Relaxed structures: Pm-3m TmIn3(110) on Fd-3m C(110)

1 cell of TmIn3(110) on 3 of C(110), with [001] along [1-1-2]; the film is strained by −4.3% and −4.3% in the plane and +4.1% along its normal. The learned potential PET-MAD placed the film on the substrate, for up to three pairs of terminations. DFT then relaxed up to 6 Å on each side of the interface, with the rest of the substrate held and the rest of the film rigid, and the same atoms of each slab alone.

The interface (66 C, 6 H, 12 In and 4 Tm atoms), relaxed in r2SCAN+rVV10:
88
Lattice="2.5165 3.5588 0 -5.0329 3.5588 0 0 0 40.96" pbc="T T F"
H -0.001 1.197 6.75
H -3.775 3.25 6.751
H -1.259 3.25 6.751
H 1.258 3.25 6.751
H -2.518 4.755 6.75
H -0.001 4.755 6.75
C -2.517 1.797 7.662
C 0 1.797 7.662
C -1.258 2.65 7.662
C 1.258 2.65 7.662
C -2.517 5.356 7.662
C -1.258 6.209 7.662
C 0 0.886 8.891
C -3.775 3.561 8.89
C -1.259 3.561 8.89
C 1.258 3.561 8.89
C -2.517 4.444 8.891
C 0 4.444 8.891
C 0 1.778 10.146
C -1.259 2.669 10.146
C 1.258 2.669 10.146
C -2.516 5.337 10.146
C 0 5.337 10.146
C -1.259 6.228 10.146
C 0 0.89 11.401
C -3.775 3.559 11.401
C -1.258 3.559 11.401
C 1.258 3.559 11.401
C -2.517 4.449 11.401
C 0 4.449 11.401
C -2.516 1.779 12.659
C 0 1.779 12.659
C -3.775 2.669 12.659
C -1.258 2.669 12.659
C 1.258 2.669 12.659
C -2.517 5.338 12.659
C 0 0.89 13.917
C -3.775 3.559 13.917
C -1.258 3.559 13.917
C 1.258 3.559 13.917
C -2.517 4.449 13.917
C 0 4.449 13.917
C -2.516 1.779 15.175
C 0 1.779 15.175
C -3.775 2.669 15.175
C -1.258 2.669 15.175
C 1.258 2.669 15.175
C -2.517 5.338 15.175
C 0 0.89 16.434
C -3.775 3.559 16.434
C -1.258 3.559 16.434
C 1.258 3.559 16.434
C -2.517 4.449 16.434
C 0 4.449 16.434
C -2.517 1.78 17.697
C 0.004 1.781 17.688
C -1.256 2.665 17.697
C 1.257 2.671 17.688
C -2.517 5.341 17.697
C -1.256 6.225 17.689
C -0.003 0.878 18.959
C -3.773 3.594 18.973
C -1.257 3.558 18.968
C 1.262 3.573 18.956
C -2.509 4.438 18.961
C 0 4.421 18.976
C 0.008 1.815 20.129
C 1.263 2.63 20.115
C -1.247 6.153 20.074
C -2.534 1.848 20.164
C -1.246 2.599 20.206
C -2.513 5.404 20.183
In -1.484 4.138 21.918
Tm 0.895 2.194 22.282
In -4.033 3.07 23.812
In -1.587 1.292 23.912
Tm -1.564 3.954 25.528
In 0.974 2.18 25.577
In -1.547 1.276 27.253
In -4.064 3.053 27.255
Tm 0.969 2.162 28.912
In -1.548 3.942 28.912
In -1.521 1.253 30.651
In -4.098 3.077 30.659
Tm -1.548 3.941 32.221
In 0.966 2.162 32.47
In -1.501 1.243 34.061
In -4.109 3.083 34.054

The strained slab of Pm-3m TmIn3(110) alone (12 In and 4 Tm atoms), relaxed in r2SCAN+rVV10:
16
Lattice="2.5165 3.5588 0 -5.0329 3.5588 0 0 0 25.6" pbc="T T F"
In -1.462 3.637 6.789
Tm 1.054 1.857 7.103
In 1.013 4.556 8.534
In -1.421 6.276 8.535
In 1.055 1.857 10.281
Tm -1.461 3.636 10.355
In 1.061 4.522 11.962
In -1.466 6.309 11.962
Tm 1.057 1.856 13.649
In -1.46 3.637 13.648
In 1.083 4.506 15.387
In -1.493 6.33 15.396
Tm -1.46 3.635 16.958
In 1.054 1.856 17.206
In 1.103 4.496 18.797
In -1.505 6.337 18.791

The interface (66 C, 6 H, 12 In and 4 Tm atoms), relaxed in r2SCAN+rVV10:
88
Lattice="2.5165 3.5588 0 -5.0329 3.5588 0 0 0 40.96" pbc="T T F"
H -0.001 1.197 6.643
H -3.775 3.25 6.643
H -1.259 3.25 6.643
H 1.258 3.25 6.643
H -2.518 4.755 6.643
H -0.001 4.755 6.643
C -2.517 1.797 7.554
C 0 1.797 7.554
C -1.258 2.65 7.554
C 1.258 2.65 7.554
C -2.517 5.356 7.554
C -1.258 6.209 7.554
C 0 0.886 8.783
C -3.775 3.561 8.782
C -1.259 3.561 8.782
C 1.258 3.561 8.782
C -2.517 4.444 8.783
C 0 4.444 8.783
C 0 1.778 10.039
C -1.259 2.669 10.038
C 1.258 2.669 10.038
C -2.516 5.337 10.039
C 0 5.337 10.039
C -1.259 6.228 10.038
C 0 0.89 11.293
C -3.775 3.559 11.293
C -1.258 3.559 11.293
C 1.258 3.559 11.293
C -2.517 4.449 11.293
C 0 4.449 11.293
C -2.516 1.779 12.551
C 0 1.779 12.551
C -3.775 2.669 12.551
C -1.258 2.669 12.551
C 1.258 2.669 12.551
C -2.517 5.338 12.551
C 0 0.89 13.809
C -3.775 3.559 13.809
C -1.258 3.559 13.809
C 1.258 3.559 13.809
C -2.517 4.449 13.809
C 0 4.449 13.809
C -2.516 1.779 15.068
C 0 1.779 15.068
C -3.775 2.669 15.068
C -1.258 2.669 15.068
C 1.258 2.669 15.068
C -2.517 5.338 15.068
C 0 0.89 16.326
C -3.775 3.559 16.326
C -1.258 3.559 16.326
C 1.258 3.559 16.326
C -2.517 4.449 16.326
C 0 4.449 16.326
C -0.003 1.783 17.584
C -1.258 2.664 17.583
C 1.257 2.668 17.589
C -2.515 5.342 17.58
C -0.001 5.338 17.588
C -1.259 6.225 17.579
C -3.779 3.593 18.846
C -1.258 3.561 18.845
C -2.514 4.427 18.839
C -0.001 0.89 18.853
C 1.259 3.57 18.865
C -0.002 4.43 18.861
C -2.502 5.389 20.018
C -1.263 6.172 19.985
C -2.535 1.844 20.073
C 0.002 1.829 20.079
C -1.262 2.619 20.073
C 1.272 2.61 20.087
In -1.27 4.206 21.719
In -0.208 0.261 21.811
In -0.733 2.562 24.075
Tm -3.244 4.395 24.169
In -0.698 5.265 25.724
In 1.778 3.472 25.772
In -3.236 4.366 27.444
Tm -0.72 2.594 27.472
In 1.798 3.477 29.122
In -0.719 5.255 29.116
Tm -3.232 4.364 30.736
In -0.718 2.584 30.817
In 1.831 3.451 32.556
In -0.757 5.282 32.564
Tm -0.719 2.585 34.093
In -3.237 4.364 34.282

The strained slab of Pm-3m TmIn3(110) alone (12 In and 4 Tm atoms), relaxed in r2SCAN+rVV10:
16
Lattice="2.5165 3.5588 0 -5.0329 3.5588 0 0 0 25.6" pbc="T T F"
In 1.775 3.413 6.818
In -0.684 5.152 6.815
In -0.714 2.503 8.342
Tm -3.23 4.282 8.667
In 1.765 3.42 10.229
In -0.676 5.145 10.229
In -3.231 4.283 11.887
Tm -0.714 2.503 11.985
In 1.802 3.395 13.635
In -0.715 5.172 13.629
Tm -3.227 4.281 15.249
In -0.714 2.502 15.33
In 1.835 3.369 17.069
In -0.753 5.199 17.077
Tm -0.715 2.502 18.605
In -3.232 4.282 18.795
